Relaxed structures from a DFT study of an adlayer of CO on Si-terminated NbSi2(10-12)

They can include metastable forms and reference structures, such as a clean host or a free molecule. Learned potentials proposed many of the starting structures, and made any amorphous part.

A slab (C21Nb27O21Si60), relaxed in rev-vdW-DF2 with the first 45 atoms held:
129
Lattice="14.3393 0 0 -4.658 10.7008 0 0 0 25" pbc="T T F"
Si 10.837 1.617 6
Si 6.56 2.243 6.037
Si -0.275 5.184 6
Si 9.787 5.81 6.037
Si 2.952 8.751 6
Si -1.325 9.377 6.037
Si 13.782 0.504 6.487
Si 2.67 4.071 6.487
Si 5.897 7.638 6.487
Nb 8.364 0.541 6.881
Si 4.105 1.081 6.863
Nb 11.592 4.108 6.881
Si 7.332 4.648 6.863
Nb 0.479 7.674 6.881
Si 10.559 8.215 6.863
Nb 0.284 2.986 7.313
Nb 3.511 6.553 7.313
Nb 6.738 10.12 7.313
Nb 1.702 0.082 7.744
Nb 4.929 3.648 7.744
Nb 8.156 7.215 7.744
Si 9.119 3.031 7.763
Si -1.993 6.598 7.763
Si 1.234 10.165 7.763
Si 12.238 1.901 8.138
Si 1.126 5.468 8.138
Si 4.353 9.035 8.138
Si 6.803 2.023 8.588
Si 2.526 2.649 8.626
Si 10.03 5.59 8.588
Si 5.753 6.216 8.626
Si -1.082 9.157 8.588
Si 8.981 9.783 8.626
Si 9.748 0.911 9.076
Si -1.364 4.478 9.076
Si 1.863 8.045 9.076
Nb 4.331 0.947 9.47
Si 0.071 1.487 9.451
Nb 7.558 4.514 9.47
Si 3.298 5.054 9.451
Nb 10.785 8.081 9.47
Si 6.525 8.621 9.451
Nb 10.589 3.393 9.901
Nb -0.523 6.96 9.901
Nb 2.704 10.526 9.901
Si 5.078 3.431 10.329
Nb 0.889 4.051 10.324
Si 8.323 6.987 10.336
Nb 4.131 7.624 10.327
Nb 12.003 0.468 10.351
Si -2.81 10.552 10.374
Si 8.158 2.299 10.702
Si 11.456 5.854 10.716
Si 0.312 9.412 10.726
Si 2.741 2.366 11.106
Si 12.859 3.059 11.132
Si 6.037 5.985 11.146
Si 1.715 6.62 11.172
Si 9.233 9.533 11.207
Si 4.953 10.163 11.183
Si 5.727 1.291 11.645
Si 8.983 4.769 11.681
Si -2.149 8.439 11.763
Si 10.322 1.839 11.987
Nb 3.563 4.981 12.04
Si -0.661 5.453 12.12
Si 2.531 9.025 12.066
Nb 0.332 1.405 12.181
Nb 6.721 8.41 12.228
Nb 9.807 7.276 12.45
Nb 3.375 0.197 12.585
Nb 6.377 3.747 12.56
Si 12.213 0.334 12.935
Nb 7.981 0.9 12.894
Si 1.265 3.829 12.863
Nb 11.291 4.409 12.887
Si 4.317 7.444 12.893
Nb 0.186 7.934 12.923
Si 4.022 2.636 13.176
Si 7.703 5.949 13.341
Si -3.895 9.681 13.475
Si 1.066 10.302 13.615
C 11.238 2.091 13.711
Si 13.032 2.742 13.714
Si -2.192 6.817 13.653
C 5.093 5.092 13.835
Si 2.051 6.27 13.813
Si 5.233 10.064 13.79
Si 9.038 3.188 13.906
C 0.972 1.53 14.159
C 6.658 7.851 14.249
C 8.712 10.221 14.337
C 4.033 8.691 14.433
C 6.258 2.982 14.524
C 0.873 4.861 14.489
C 9.396 7.284 14.51
C 3.409 0.309 14.665
O 10.413 2.275 14.804
C 3.464 3.116 14.892
C 8.236 4.72 14.919
C 8.134 1.115 14.967
C 11.205 4.777 14.973
O 4.998 5.442 14.981
C 0.329 7.82 15.012
O 1.065 1.649 15.326
C -3.182 9.186 15.292
C -2.413 7.681 15.385
O 6.551 7.726 15.416
O 0.273 4.639 15.512
O 3.405 8.592 15.468
C 1.26 10.311 15.49
O 8.444 10.43 15.496
C 13.08 2.53 15.69
O 6.062 2.757 15.651
C 2.805 6.376 15.67
O 9.214 7.332 15.659
C 5.83 10.39 15.667
O 3.445 0.454 15.822
O 3.124 3.373 15.955
O 8.197 1.203 16.126
O 8.014 4.848 16.083
O 11.13 4.88 16.12
O 0.407 7.688 16.164
O -3.45 9.717 16.314
O -2.15 7.316 16.487
O 1.362 10.343 16.624
O 12.872 2.587 16.804
O 2.805 6.162 16.789
O 5.825 10.409 16.802

A slab (C21Nb27O21Si60), relaxed in rev-vdW-DF2 with the first 45 atoms held:
129
Lattice="14.3393 0 0 -4.658 10.7008 0 0 0 25" pbc="T T F"
Si 10.837 1.617 6
Si 6.56 2.243 6.037
Si -0.275 5.184 6
Si 9.787 5.81 6.037
Si 2.952 8.751 6
Si -1.325 9.377 6.037
Si 13.782 0.504 6.487
Si 2.67 4.071 6.487
Si 5.897 7.638 6.487
Nb 8.364 0.541 6.881
Si 4.105 1.081 6.863
Nb 11.592 4.108 6.881
Si 7.332 4.648 6.863
Nb 0.479 7.674 6.881
Si 10.559 8.215 6.863
Nb 0.284 2.986 7.313
Nb 3.511 6.553 7.313
Nb 6.738 10.12 7.313
Nb 1.702 0.082 7.744
Nb 4.929 3.648 7.744
Nb 8.156 7.215 7.744
Si 9.119 3.031 7.763
Si -1.993 6.598 7.763
Si 1.234 10.165 7.763
Si 12.238 1.901 8.138
Si 1.126 5.468 8.138
Si 4.353 9.035 8.138
Si 6.803 2.023 8.588
Si 2.526 2.649 8.626
Si 10.03 5.59 8.588
Si 5.753 6.216 8.626
Si -1.082 9.157 8.588
Si 8.981 9.783 8.626
Si 9.748 0.911 9.076
Si -1.364 4.478 9.076
Si 1.863 8.045 9.076
Nb 4.331 0.947 9.47
Si 0.071 1.487 9.451
Nb 7.558 4.514 9.47
Si 3.298 5.054 9.451
Nb 10.785 8.081 9.47
Si 6.525 8.621 9.451
Nb 10.589 3.393 9.901
Nb -0.523 6.96 9.901
Nb 2.704 10.526 9.901
Si 5.057 3.447 10.305
Nb 0.886 4.064 10.325
Si 8.274 7.017 10.328
Nb 4.102 7.609 10.347
Si -2.812 10.576 10.314
Nb 12 0.486 10.364
Si 8.208 2.278 10.693
Si 11.425 5.849 10.689
Si 0.301 9.429 10.737
Si 1.746 6.559 11.115
Si 4.972 10.068 11.1
Si 2.79 2.4 11.158
Si 12.831 3.055 11.206
Si 5.999 5.99 11.203
Si 9.252 9.54 11.211
Si 5.8 1.297 11.582
Si 9.019 4.854 11.61
Si -2.095 8.416 11.631
Nb 0.363 1.431 12.129
Si 10.437 1.874 12.079
Si -0.734 5.529 12.097
Si 2.528 8.999 12.088
Nb 3.492 4.877 12.241
Nb 6.722 8.432 12.282
Nb 6.55 3.729 12.367
Nb 9.815 7.279 12.402
Nb 3.3 0.163 12.455
Si 1.154 3.952 12.836
Si 12.521 0.16 13.001
Nb 8.024 0.828 13.122
Nb 11.223 4.299 13.066
Si 4.49 7.213 13.139
Si 4.369 2.519 13.231
Nb 0.108 8.062 13.207
Si 7.62 6.058 13.296
Si -3.652 9.644 13.352
Si 8.786 3.405 13.564
Si -2.275 6.93 13.648
Si 5.645 10.497 13.615
Si 0.918 10.682 13.643
Si 2.216 6.745 13.66
Si 13.084 2.668 13.808
C 1.152 1.751 14.026
C 3.293 4.215 14.236
C 6.91 8.31 14.34
C 0.028 4.063 14.425
C 6.057 4.082 14.377
C 9.153 10.231 14.428
C 9.444 7.342 14.464
C 3.383 10.016 14.515
C 3.094 0.11 14.551
C 5.133 1.556 14.819
C 10.754 3.278 14.782
C 8.399 4.903 14.84
C 11.568 5.447 14.945
C -2.707 8.529 14.877
C 7.92 1.706 15.032
C 4.774 6.781 14.954
C 0.601 9.126 15.006
C -0.422 7.177 15.053
O 1.342 1.93 15.174
O 3.127 4.05 15.395
O 3.411 9.278 15.427
O 5.865 4.202 15.515
O 0.263 4.605 15.47
O 6.962 8.339 15.509
C 2.186 6.451 15.589
O 9.311 7.394 15.614
O 9.06 10.49 15.604
C 5.865 10.589 15.599
O 3.023 0.145 15.705
C 13.094 2.141 15.768
O 10.549 2.826 15.844
O 5.125 1.715 15.99
O 8.457 4.97 16.017
O -2.761 8.582 16.044
O 11.499 5.546 16.119
O 4.967 6.64 16.079
O 0.751 9.383 16.146
O 7.878 1.989 16.157
O -0.587 6.98 16.187
O 10.561 0.157 16.703
O 2.148 6.648 16.711
O 13.235 2.384 16.868

A slab (C21Nb27O21Si60), relaxed in rev-vdW-DF2 with the first 45 atoms held:
129
Lattice="14.3393 0 0 -4.658 10.7008 0 0 0 25" pbc="T T F"
Si 10.837 1.617 6
Si 6.56 2.243 6.037
Si -0.275 5.184 6
Si 9.787 5.81 6.037
Si 2.952 8.751 6
Si -1.325 9.377 6.037
Si 13.782 0.504 6.487
Si 2.67 4.071 6.487
Si 5.897 7.638 6.487
Nb 8.364 0.541 6.881
Si 4.105 1.081 6.863
Nb 11.592 4.108 6.881
Si 7.332 4.648 6.863
Nb 0.479 7.674 6.881
Si 10.559 8.215 6.863
Nb 0.284 2.986 7.313
Nb 3.511 6.553 7.313
Nb 6.738 10.12 7.313
Nb 1.702 0.082 7.744
Nb 4.929 3.648 7.744
Nb 8.156 7.215 7.744
Si 9.119 3.031 7.763
Si -1.993 6.598 7.763
Si 1.234 10.165 7.763
Si 12.238 1.901 8.138
Si 1.126 5.468 8.138
Si 4.353 9.035 8.138
Si 6.803 2.023 8.588
Si 2.526 2.649 8.626
Si 10.03 5.59 8.588
Si 5.753 6.216 8.626
Si -1.082 9.157 8.588
Si 8.981 9.783 8.626
Si 9.748 0.911 9.076
Si -1.364 4.478 9.076
Si 1.863 8.045 9.076
Nb 4.331 0.947 9.47
Si 0.071 1.487 9.451
Nb 7.558 4.514 9.47
Si 3.298 5.054 9.451
Nb 10.785 8.081 9.47
Si 6.525 8.621 9.451
Nb 10.589 3.393 9.901
Nb -0.523 6.96 9.901
Nb 2.704 10.526 9.901
Si 5.086 3.439 10.295
Nb 0.899 4.063 10.335
Nb 4.129 7.616 10.323
Nb 12.007 0.486 10.363
Si 8.309 6.993 10.363
Si -2.778 10.589 10.354
Si 8.215 2.287 10.71
Si 11.434 5.856 10.688
Si 0.35 9.399 10.693
Si 2.765 2.411 11.167
Si 12.835 3.043 11.186
Si 5.993 5.955 11.198
Si 1.745 6.644 11.153
Si 9.211 9.525 11.157
Si 4.968 10.168 11.213
Si 5.745 1.236 11.619
Si -2.139 8.461 11.646
Si 8.922 4.887 11.698
Nb 3.537 4.955 11.999
Nb 0.354 1.437 12.137
Si -0.725 5.437 12.058
Nb 6.803 8.438 12.136
Si 2.529 9.003 12.093
Si 10.386 1.914 12.174
Nb 6.543 3.651 12.427
Nb 9.852 7.335 12.509
Nb 3.362 0.187 12.814
Nb 7.977 0.859 12.896
Si 1.125 3.946 12.912
Nb 11.197 4.428 12.902
Nb 0.104 7.932 12.928
Si 12.26 0.263 12.961
Si 4.495 7.722 12.951
Si 4.25 2.705 13.128
Si -3.884 9.759 13.244
Si 7.104 5.984 13.47
Si 1.83 6.208 13.564
Si -2.202 6.772 13.632
Si 1.103 10.262 13.652
Si 12.87 2.633 13.774
Si 8.92 3.33 13.788
C 4.171 6.119 13.941
Si 5.41 10.421 13.857
C 1.086 1.621 14.104
C 6.994 8.244 14.225
C 8.941 10.306 14.345
C 6.322 3.235 14.488
C -0.184 3.972 14.485
C -2.213 9.854 14.506
C 3.492 3.514 14.63
C 9.693 7.56 14.596
C 4.258 8.946 14.579
C 3.819 0.94 14.692
C 5.417 5.905 14.727
O 3.004 6.355 14.752
C 8.268 5.153 14.905
C 7.827 0.859 14.966
C 11.246 4.579 14.976
C 0.489 7.53 14.952
O 1.206 1.72 15.268
O 7.003 8.257 15.395
O -0.043 4.555 15.518
C -2.065 6.955 15.515
C 1.04 9.967 15.523
O 8.827 10.516 15.527
C 9.461 2.736 15.584
O 6.204 3.078 15.637
O 3.723 8.747 15.618
C 10.479 0.233 15.705
C 12.637 2.078 15.673
O 3.182 3.875 15.676
O 9.653 7.71 15.747
O -2.355 9.611 15.655
O 3.879 1.183 15.838
O 5.476 5.806 15.925
O 7.703 0.769 16.12
O 11.278 4.656 16.137
O 8.253 5.312 16.067
O 0.711 7.26 16.065
O -1.911 7.078 16.635
O 0.879 9.839 16.643
O 9.345 2.873 16.721
O 10.565 0.01 16.828
O 12.704 2.311 16.789

A slab (C22Nb27O22Si60), relaxed in rev-vdW-DF2 with the first 45 atoms held:
131
Lattice="14.3393 0 0 -4.658 10.7008 0 0 0 25" pbc="T T F"
Si 10.837 1.617 6
Si 6.56 2.243 6.037
Si -0.275 5.184 6
Si 9.787 5.81 6.037
Si 2.952 8.751 6
Si -1.325 9.377 6.037
Si 13.782 0.504 6.487
Si 2.67 4.071 6.487
Si 5.897 7.638 6.487
Nb 8.364 0.541 6.881
Si 4.105 1.081 6.863
Nb 11.592 4.108 6.881
Si 7.332 4.648 6.863
Nb 0.479 7.674 6.881
Si 10.559 8.215 6.863
Nb 0.284 2.986 7.313
Nb 3.511 6.553 7.313
Nb 6.738 10.12 7.313
Nb 1.702 0.082 7.744
Nb 4.929 3.648 7.744
Nb 8.156 7.215 7.744
Si 9.119 3.031 7.763
Si -1.993 6.598 7.763
Si 1.234 10.165 7.763
Si 12.238 1.901 8.138
Si 1.126 5.468 8.138
Si 4.353 9.035 8.138
Si 6.803 2.023 8.588
Si 2.526 2.649 8.626
Si 10.03 5.59 8.588
Si 5.753 6.216 8.626
Si -1.082 9.157 8.588
Si 8.981 9.783 8.626
Si 9.748 0.911 9.076
Si -1.364 4.478 9.076
Si 1.863 8.045 9.076
Nb 4.331 0.947 9.47
Si 0.071 1.487 9.451
Nb 7.558 4.514 9.47
Si 3.298 5.054 9.451
Nb 10.785 8.081 9.47
Si 6.525 8.621 9.451
Nb 10.589 3.393 9.901
Nb -0.523 6.96 9.901
Nb 2.704 10.526 9.901
Nb 12.005 0.479 10.338
Si 5.099 3.456 10.344
Si 8.324 7.013 10.337
Nb 4.123 7.611 10.309
Si -2.782 10.551 10.329
Nb 0.88 4.048 10.38
Si 8.224 2.282 10.699
Si 11.46 5.851 10.694
Si 0.338 9.412 10.695
Si 1.723 6.63 11.135
Si 9.253 9.544 11.139
Si 2.728 2.385 11.165
Si 12.85 3.021 11.223
Si 5.964 5.911 11.162
Si 4.942 10.173 11.216
Si 5.772 1.321 11.63
Si 8.956 4.847 11.611
Si -2.122 8.4 11.635
Si 10.427 1.856 12.104
Si -0.723 5.477 12.133
Si 2.524 9.009 12.062
Nb 0.304 1.259 12.163
Nb 3.527 5.02 12.161
Nb 6.652 8.437 12.2
Nb 3.424 0.198 12.464
Nb 9.727 7.324 12.595
Nb 6.546 3.689 12.704
Si 12.245 0.062 12.867
Nb 8.016 0.845 12.909
Nb 11.173 4.459 12.892
Si 4.279 7.456 12.871
Nb 0.13 7.963 12.911
Si 1.235 3.745 13.041
Si 7.447 6.156 13.073
Si 4.057 2.647 13.18
Si -3.406 9.68 13.252
Si 8.949 3.195 13.629
Si 1.058 10.318 13.594
Si 12.865 2.703 13.665
Si 1.695 6.147 13.654
Si -2.142 6.937 13.847
Si 5.191 9.945 13.929
C 4.166 5.363 14.13
C 8.95 8.597 14.112
C 0.423 0.988 14.244
C 6.438 7.749 14.188
C 11.983 1.204 14.308
C 3.227 0.378 14.54
C 5.955 2.839 14.521
C 2.686 3.067 14.46
C -0.149 3.799 14.473
C 6.909 4.964 14.498
C 9.678 6.378 14.5
C 3.896 8.609 14.486
C 11.381 4.092 14.919
C -2.83 8.681 14.869
C 8.157 0.82 14.982
C 0.143 8.075 14.989
O 8.676 9.065 15.148
O 4.32 5.488 15.285
O 0.422 0.956 15.413
O 6.305 7.603 15.352
O 3.158 8.434 15.416
O 11.505 1.009 15.505
C 8.854 3.315 15.505
C 1.069 10.486 15.47
O 5.738 2.596 15.646
O 2.584 3.257 15.629
O -0.029 4.297 15.574
C 1.732 5.796 15.638
O 9.537 6.197 15.648
O 3.118 0.485 15.691
O 6.854 5.136 15.677
C -1.813 6.355 15.674
C 6.027 10.417 15.654
O -3.02 8.85 16.029
O 8.198 0.75 16.145
O 11.477 3.82 16.051
O 0.111 8.113 16.153
O 8.754 3.433 16.632
O 1.075 10.596 16.601
O 1.864 6.023 16.745
O 5.915 10 16.746
O -1.996 6.344 16.799
C 9.265 10.4 18.204
O -4.088 10.514 18.75

A slab (C22Nb27O22Si60), relaxed in rev-vdW-DF2 with the first 45 atoms held:
131
Lattice="14.3393 0 0 -4.658 10.7008 0 0 0 25" pbc="T T F"
Si 10.837 1.617 6
Si 6.56 2.243 6.037
Si -0.275 5.184 6
Si 9.787 5.81 6.037
Si 2.952 8.751 6
Si -1.325 9.377 6.037
Si 13.782 0.504 6.487
Si 2.67 4.071 6.487
Si 5.897 7.638 6.487
Nb 8.364 0.541 6.881
Si 4.105 1.081 6.863
Nb 11.592 4.108 6.881
Si 7.332 4.648 6.863
Nb 0.479 7.674 6.881
Si 10.559 8.215 6.863
Nb 0.284 2.986 7.313
Nb 3.511 6.553 7.313
Nb 6.738 10.12 7.313
Nb 1.702 0.082 7.744
Nb 4.929 3.648 7.744
Nb 8.156 7.215 7.744
Si 9.119 3.031 7.763
Si -1.993 6.598 7.763
Si 1.234 10.165 7.763
Si 12.238 1.901 8.138
Si 1.126 5.468 8.138
Si 4.353 9.035 8.138
Si 6.803 2.023 8.588
Si 2.526 2.649 8.626
Si 10.03 5.59 8.588
Si 5.753 6.216 8.626
Si -1.082 9.157 8.588
Si 8.981 9.783 8.626
Si 9.748 0.911 9.076
Si -1.364 4.478 9.076
Si 1.863 8.045 9.076
Nb 4.331 0.947 9.47
Si 0.071 1.487 9.451
Nb 7.558 4.514 9.47
Si 3.298 5.054 9.451
Nb 10.785 8.081 9.47
Si 6.525 8.621 9.451
Nb 10.589 3.393 9.901
Nb -0.523 6.96 9.901
Nb 2.704 10.526 9.901
Nb 12.005 0.479 10.337
Si 5.099 3.456 10.344
Si 8.324 7.013 10.337
Nb 4.123 7.611 10.309
Si -2.782 10.551 10.329
Nb 0.88 4.048 10.38
Si 8.224 2.282 10.699
Si 11.46 5.851 10.694
Si 0.338 9.412 10.695
Si 1.723 6.63 11.135
Si 9.254 9.544 11.137
Si 2.727 2.385 11.166
Si 12.85 3.021 11.224
Si 5.964 5.911 11.162
Si 4.943 10.173 11.216
Si 5.772 1.321 11.63
Si 8.955 4.847 11.61
Si -2.122 8.399 11.636
Si 10.428 1.855 12.108
Si -0.723 5.476 12.134
Si 2.524 9.009 12.062
Nb 0.305 1.26 12.163
Nb 3.527 5.02 12.161
Nb 6.652 8.437 12.2
Nb 3.424 0.198 12.465
Nb 9.727 7.324 12.594
Nb 6.545 3.689 12.704
Si 12.249 0.06 12.865
Nb 8.015 0.845 12.909
Nb 11.172 4.461 12.892
Si 4.279 7.456 12.871
Nb 0.13 7.963 12.911
Si 1.233 3.744 13.042
Si 7.446 6.155 13.072
Si 4.057 2.648 13.18
Si -3.407 9.68 13.251
Si 8.949 3.195 13.629
Si 1.057 10.318 13.594
Si 12.863 2.703 13.666
Si 1.695 6.146 13.654
Si -2.143 6.938 13.848
Si 5.189 9.945 13.928
C 4.167 5.364 14.129
C 8.951 8.599 14.11
C 0.419 0.985 14.247
C 6.439 7.75 14.189
C 11.976 1.204 14.299
C 3.227 0.382 14.54
C 5.956 2.838 14.521
C 2.686 3.069 14.46
C -0.152 3.8 14.474
C 6.91 4.964 14.498
C 9.676 6.379 14.5
C 3.895 8.609 14.486
C 11.381 4.094 14.92
C -2.829 8.685 14.87
C 8.155 0.818 14.981
C 0.144 8.073 14.989
O 8.677 9.066 15.147
O 4.321 5.49 15.284
O 0.415 0.948 15.415
O 6.307 7.603 15.352
O 3.158 8.433 15.417
O 11.492 1.01 15.498
C 8.854 3.313 15.506
C 1.068 10.485 15.47
O 5.739 2.596 15.646
O 2.584 3.26 15.628
O -0.032 4.301 15.573
C 1.732 5.794 15.639
O 9.535 6.199 15.648
C 6.029 10.426 15.646
O 3.118 0.491 15.691
O 6.854 5.136 15.677
C -1.818 6.359 15.678
O -3.013 8.858 16.029
O 8.197 0.746 16.145
O 11.476 3.822 16.051
O 0.113 8.11 16.154
O 8.753 3.431 16.633
O 1.073 10.595 16.602
O 1.865 6.021 16.745
O 5.928 9.999 16.738
O -2.001 6.349 16.803
C 8.914 10.11 18.231
O 9.079 9.021 18.502

A slab (C22Nb27O22Si60), relaxed in rev-vdW-DF2 with the first 45 atoms held:
131
Lattice="14.3393 0 0 -4.658 10.7008 0 0 0 25" pbc="T T F"
Si 10.837 1.617 6
Si 6.56 2.243 6.037
Si -0.275 5.184 6
Si 9.787 5.81 6.037
Si 2.952 8.751 6
Si -1.325 9.377 6.037
Si 13.782 0.504 6.487
Si 2.67 4.071 6.487
Si 5.897 7.638 6.487
Nb 8.364 0.541 6.881
Si 4.105 1.081 6.863
Nb 11.592 4.108 6.881
Si 7.332 4.648 6.863
Nb 0.479 7.674 6.881
Si 10.559 8.215 6.863
Nb 0.284 2.986 7.313
Nb 3.511 6.553 7.313
Nb 6.738 10.12 7.313
Nb 1.702 0.082 7.744
Nb 4.929 3.648 7.744
Nb 8.156 7.215 7.744
Si 9.119 3.031 7.763
Si -1.993 6.598 7.763
Si 1.234 10.165 7.763
Si 12.238 1.901 8.138
Si 1.126 5.468 8.138
Si 4.353 9.035 8.138
Si 6.803 2.023 8.588
Si 2.526 2.649 8.626
Si 10.03 5.59 8.588
Si 5.753 6.216 8.626
Si -1.082 9.157 8.588
Si 8.981 9.783 8.626
Si 9.748 0.911 9.076
Si -1.364 4.478 9.076
Si 1.863 8.045 9.076
Nb 4.331 0.947 9.47
Si 0.071 1.487 9.451
Nb 7.558 4.514 9.47
Si 3.298 5.054 9.451
Nb 10.785 8.081 9.47
Si 6.525 8.621 9.451
Nb 10.589 3.393 9.901
Nb -0.523 6.96 9.901
Nb 2.704 10.526 9.901
Nb 12.007 0.485 10.277
Si 5.049 3.44 10.343
Si -2.801 10.572 10.338
Nb 0.883 4.048 10.407
Si 8.321 7.018 10.353
Nb 4.139 7.62 10.37
Si 8.209 2.308 10.668
Si 11.46 5.862 10.686
Si 0.364 9.4 10.695
Si 1.751 6.626 11.115
Si 9.236 9.49 11.14
Si 2.781 2.402 11.189
Si 5.992 5.957 11.236
Si 4.981 10.201 11.222
Si 12.814 3.037 11.275
Si 5.708 1.271 11.591
Si 8.939 4.899 11.639
Si -2.131 8.406 11.585
Nb 0.268 1.313 12.142
Nb 3.522 4.989 12.135
Si -0.68 5.457 12.08
Si 2.577 9.024 12.102
Si 10.375 1.88 12.196
Nb 6.784 8.513 12.18
Nb 6.553 3.684 12.448
Nb 3.224 0.123 12.584
Nb 9.883 7.325 12.555
Si 12.414 0.091 12.73
Nb 7.912 0.879 12.825
Nb 11.161 4.493 12.894
Nb 0.121 8.039 12.938
Si 4.397 7.34 13.07
Si 1.28 3.776 13.179
Si 7.361 6.114 13.315
Si -3.749 9.696 13.337
Si 4.443 2.332 13.448
Si 1.041 10.432 13.532
Si 1.764 6.212 13.593
Si -2.113 6.758 13.591
Si 8.869 3.307 13.702
Si 12.672 2.68 13.828
Si 5.123 10.104 13.825
C 11.466 1.199 13.874
C 3.11 3.565 13.892
C -0.149 1.144 14.128
C 7.35 8.678 14.185
C 2.539 1.025 14.347
C -1.297 9.496 14.308
O 3.638 4.645 14.418
C 6.152 3.603 14.53
C 5.773 6.354 14.459
C 9.912 7.181 14.629
C -0.17 3.641 14.716
C 4.263 8.618 14.674
O 10.642 0.594 14.796
C 7.828 0.493 14.889
C 5.111 1.039 14.863
C 8.259 5.187 14.865
C 0.851 8.296 14.884
C 11.245 4.446 14.977
O -0.327 0.937 15.304
O 7.575 8.79 15.33
C 2.221 5.877 15.426
C -1.623 6.709 15.428
O 2.284 1.285 15.451
C 9.091 2.74 15.501
O -1.498 9.336 15.476
C -3.937 9.809 15.456
O 5.58 6.341 15.621
O 6.019 3.581 15.685
O 0.013 3.949 15.849
O 9.983 7.116 15.791
O 3.93 8.339 15.782
O 7.73 0.252 16.023
O 4.979 1.032 16.046
O 8.143 5.282 16.025
O 1.138 8.425 16.002
O 11.27 4.431 16.142
O -1.151 6.608 16.463
O -4.04 9.515 16.548
O 9.111 2.562 16.627
O 2.311 5.73 16.556
C 12.244 1.801 17.439
C 5.79 9.449 17.944
O 12.739 1.417 18.384
O 5.88 8.512 18.575

A slab (C22Nb27O22Si60), relaxed in rev-vdW-DF2 with the first 45 atoms held:
131
Lattice="14.3393 0 0 -4.658 10.7008 0 0 0 25" pbc="T T F"
Si 10.837 1.617 6
Si 6.56 2.243 6.037
Si -0.275 5.184 6
Si 9.787 5.81 6.037
Si 2.952 8.751 6
Si -1.325 9.377 6.037
Si 13.782 0.504 6.487
Si 2.67 4.071 6.487
Si 5.897 7.638 6.487
Nb 8.364 0.541 6.881
Si 4.105 1.081 6.863
Nb 11.592 4.108 6.881
Si 7.332 4.648 6.863
Nb 0.479 7.674 6.881
Si 10.559 8.215 6.863
Nb 0.284 2.986 7.313
Nb 3.511 6.553 7.313
Nb 6.738 10.12 7.313
Nb 1.702 0.082 7.744
Nb 4.929 3.648 7.744
Nb 8.156 7.215 7.744
Si 9.119 3.031 7.763
Si -1.993 6.598 7.763
Si 1.234 10.165 7.763
Si 12.238 1.901 8.138
Si 1.126 5.468 8.138
Si 4.353 9.035 8.138
Si 6.803 2.023 8.588
Si 2.526 2.649 8.626
Si 10.03 5.59 8.588
Si 5.753 6.216 8.626
Si -1.082 9.157 8.588
Si 8.981 9.783 8.626
Si 9.748 0.911 9.076
Si -1.364 4.478 9.076
Si 1.863 8.045 9.076
Nb 4.331 0.947 9.47
Si 0.071 1.487 9.451
Nb 7.558 4.514 9.47
Si 3.298 5.054 9.451
Nb 10.785 8.081 9.47
Si 6.525 8.621 9.451
Nb 10.589 3.393 9.901
Nb -0.523 6.96 9.901
Nb 2.704 10.526 9.901
Nb 12.019 0.483 10.334
Si 5.049 3.437 10.345
Si 8.309 7.01 10.338
Si -2.791 10.593 10.338
Nb 0.881 4.057 10.393
Nb 4.129 7.623 10.365
Si 8.222 2.306 10.671
Si 11.46 5.859 10.672
Si 0.36 9.402 10.708
Si 1.742 6.592 11.095
Si 9.217 9.49 11.122
Si 2.797 2.403 11.19
Si 5.978 5.962 11.211
Si 4.989 10.206 11.227
Si 12.79 3.068 11.279
Si 5.716 1.268 11.598
Si 8.915 4.921 11.639
Si -2.126 8.381 11.572
Nb 0.324 1.442 12.091
Nb 3.518 4.98 12.136
Si -0.69 5.472 12.09
Si 2.571 9.031 12.101
Si 10.425 1.889 12.224
Nb 6.777 8.513 12.162
Nb 6.551 3.683 12.455
Nb 9.855 7.315 12.504
Nb 3.282 0.105 12.566
Nb 7.935 0.877 12.831
Nb 11.111 4.534 12.891
Si 7.977 10.679 12.939
Nb 0.099 8.045 12.966
Si 1.278 3.829 13.101
Si 4.333 7.377 13.076
Si -3.748 9.774 13.132
Si 7.316 6.105 13.304
Si 4.444 2.332 13.473
Si 1.959 6.416 13.626
Si -2.135 6.745 13.629
Si 1.063 10.433 13.559
Si 8.875 3.281 13.665
Si 12.688 2.727 13.76
Si 5.19 10.139 13.819
C 11.562 1.189 13.852
C 3.064 3.54 13.909
C 0.44 1.705 14.158
C 7.085 8.439 14.231
C -1.467 9.291 14.181
O 3.609 4.618 14.412
C 5.636 6.283 14.397
C 2.867 0.809 14.493
C 6.211 3.645 14.539
C -0.276 4.016 14.475
C 9.295 10.033 14.488
C 9.918 7.439 14.593
C 4.299 8.67 14.681
O 10.732 0.604 14.793
C 7.952 0.523 14.898
C 5.303 1.09 14.9
C 8.275 5.382 14.895
C 0.757 8.35 14.938
C 11.167 4.56 14.973
O 0.473 1.766 15.331
O -1.931 9.066 15.276
O 7.171 8.407 15.396
C 9.048 2.853 15.492
O -0.205 4.573 15.529
C 2.244 5.975 15.464
C -1.743 6.881 15.549
O 2.713 0.966 15.628
O 5.404 6.225 15.551
O 9.073 10.126 15.643
O 6.116 3.651 15.697
O 9.978 7.536 15.751
O 3.945 8.4 15.783
O 7.904 0.297 16.037
O 5.332 1.149 16.084
O 11.162 4.595 16.137
O 8.254 5.518 16.05
O 1.003 8.507 16.064
O 9.091 2.72 16.624
O 2.305 5.788 16.589
O -1.374 6.758 16.619
C 12.444 2.063 16.942
C 5.83 9.779 17.922
O 12.682 1.798 18.017
O 5.914 8.898 18.63
